Relaxed structures from a DFT study of Fe on Ga's site next to interstitial H in GaN (P63mc)

They can include metastable forms, forms that only their symmetry keeps from distorting, and reference structures, such as a clean host or a free molecule. Many lattices were held, and may come from another functional. Learned potentials proposed many of the starting structures, and made any amorphous part.

A supercell with the defect (1 Fe, 77 Ga, 1 H and 78 N atoms, net moment 4 μB), relaxed in HSE06:
157
Lattice="11.1438 -2.7574 5.1846 -1.592 -8.2721 10.3692 6.3679 -5.5148 -10.3692" pbc="T T T"
N 7.959 -6.435 -8.422
Ga 6.364 -7.349 -7.777
N 6.364 -7.352 -5.824
N 9.538 -7.354 -5.826
N 12.695 -7.356 -5.828
N 4.764 -4.604 -5.794
Ga 6.374 -9.19 -5.187
Ga 4.773 -6.442 -5.173
Ga 7.953 -6.432 -5.184
Ga 11.12 -6.432 -5.185
N 6.375 -9.194 -3.235
N 9.555 -9.191 -3.232
N 12.735 -9.191 -3.231
N 15.916 -9.189 -3.225
N 4.777 -6.444 -3.223
N 7.957 -6.435 -3.23
N 11.135 -6.434 -3.232
N 3.186 -3.687 -3.226
N 6.369 -3.68 -3.231
Ga 4.78 -10.106 -2.593
Ga 7.963 -10.113 -2.599
Ga 11.146 -10.111 -2.594
Ga 14.326 -10.112 -2.592
Ga 6.371 -7.359 -2.586
Ga 9.547 -7.354 -2.592
Ga 12.722 -7.355 -2.587
Ga 15.896 -7.364 -2.552
Ga 4.781 -4.603 -2.594
Ga 7.96 -4.597 -2.593
N 4.764 -10.003 -0.667
N 7.963 -10.116 -0.641
N 11.147 -10.11 -0.639
N 14.327 -10.112 -0.637
N 9.553 -7.354 -0.638
N 12.731 -7.354 -0.635
N 3.167 -7.318 -0.639
N 6.381 -7.349 -0.634
N 4.79 -4.606 -0.64
N 7.968 -4.595 -0.639
N 11.143 -4.6 -0.645
N 3.217 -1.876 -0.643
H 5.777 -12.526 -0.419
Ga 8.046 -11.941 0.003
Ga 11.174 -11.948 0
Ga 14.336 -11.949 0
Ga 6.369 -9.19 0.006
Ga 9.555 -9.189 -0.002
Ga 12.736 -9.191 0.001
Ga 4.784 -6.439 -0.001
Ga 7.965 -6.43 0.002
Ga 11.142 -6.435 0.001
Ga 14.321 -6.436 0.008
Ga 3.201 -3.7 -0.001
Ga 6.377 -3.68 -0.001
Ga 1.628 -0.996 0.003
Fe 4.251 -11.646 0.207
N 9.551 -14.705 1.949
N 7.96 -11.949 1.948
N 9.556 -3.68 1.949
N 11.142 -11.946 1.954
N 14.326 -11.95 1.95
N 3.179 -9.177 1.961
N 6.366 -9.189 1.961
N 9.549 -9.192 1.953
N 12.733 -9.192 1.954
N 1.588 -6.427 1.956
N 4.779 -6.433 1.954
N 7.962 -6.432 1.955
N 11.143 -6.436 1.955
N 3.188 -3.678 1.953
N 6.372 -3.676 1.954
N 4.754 -11.937 2.059
Ga 6.358 -12.863 2.583
Ga 9.552 -12.869 2.593
Ga 12.734 -12.867 2.59
Ga 4.775 -10.086 2.633
Ga 7.957 -10.11 2.593
Ga 11.141 -10.109 2.592
Ga 14.325 -10.112 2.593
Ga 9.55 -7.353 2.592
Ga 12.734 -7.355 2.593
Ga 3.183 -7.342 2.593
Ga 6.371 -7.35 2.593
Ga 1.592 -4.588 2.588
Ga 4.78 -4.595 2.592
Ga 7.964 -4.594 2.596
Ga 11.146 -4.596 2.586
Ga 3.185 -1.839 2.592
Ga 6.367 -1.838 2.588
N 14.226 -15.665 4.517
N 6.367 -12.87 4.545
N 9.542 -12.866 4.546
N 12.715 -12.856 4.545
N 1.599 -10.116 4.542
N 7.957 -10.109 4.547
N 11.136 -10.103 4.546
N 3.191 -7.352 4.543
N 6.37 -7.354 4.547
N 9.55 -7.352 4.546
N 12.732 -7.343 4.547
N 1.595 -4.59 4.539
N 4.775 -4.597 4.545
N 7.955 -4.605 4.549
N 11.146 -4.59 4.544
N 4.775 -10.099 4.576
Ga 12.669 -14.705 5.184
Ga 4.774 -11.95 5.18
Ga 7.952 -11.947 5.184
Ga 11.128 -11.939 5.184
Ga 14.295 -11.895 5.185
Ga 3.18 -9.186 5.192
Ga 6.371 -9.187 5.195
Ga 9.546 -9.188 5.185
Ga 12.721 -9.175 5.186
Ga 1.604 -6.427 5.166
Ga 4.781 -6.433 5.183
Ga 7.958 -6.435 5.185
Ga 11.138 -6.431 5.183
Ga 3.185 -3.676 5.183
Ga 6.366 -3.679 5.183
Ga 9.546 -3.674 5.189
N 12.719 -14.709 7.146
N 7.958 -11.947 7.138
N 11.14 -11.947 7.139
N 3.186 -9.193 7.144
N 6.373 -9.191 7.146
N 9.552 -9.19 7.14
N 1.619 -6.429 7.113
N 4.787 -6.433 7.135
N 7.965 -6.434 7.14
N 11.143 -6.429 7.137
Ga 0.039 -7.376 7.695
Ga 9.547 -12.869 7.772
Ga 12.735 -12.868 7.773
Ga 1.601 -10.124 7.774
Ga 4.781 -10.115 7.775
Ga 7.963 -10.111 7.78
Ga 11.143 -10.109 7.777
Ga 3.201 -7.354 7.772
Ga 6.375 -7.353 7.778
Ga 9.554 -7.352 7.778
N 0.247 -7.494 9.627
N 4.789 -10.117 9.729
N 7.969 -10.111 9.734
N 11.15 -10.113 9.733
N 3.236 -7.361 9.725
N 6.386 -7.355 9.729
N 9.56 -7.355 9.733
Ga 11.147 -11.961 10.35
Ga 7.965 -11.95 10.367
Ga 3.201 -9.199 10.364
Ga 6.375 -9.192 10.366
Ga 9.558 -9.192 10.373
N 11.153 -11.975 12.297
N 6.367 -9.188 12.317
N 9.568 -9.2 12.337
Ga 7.957 -10.114 12.96
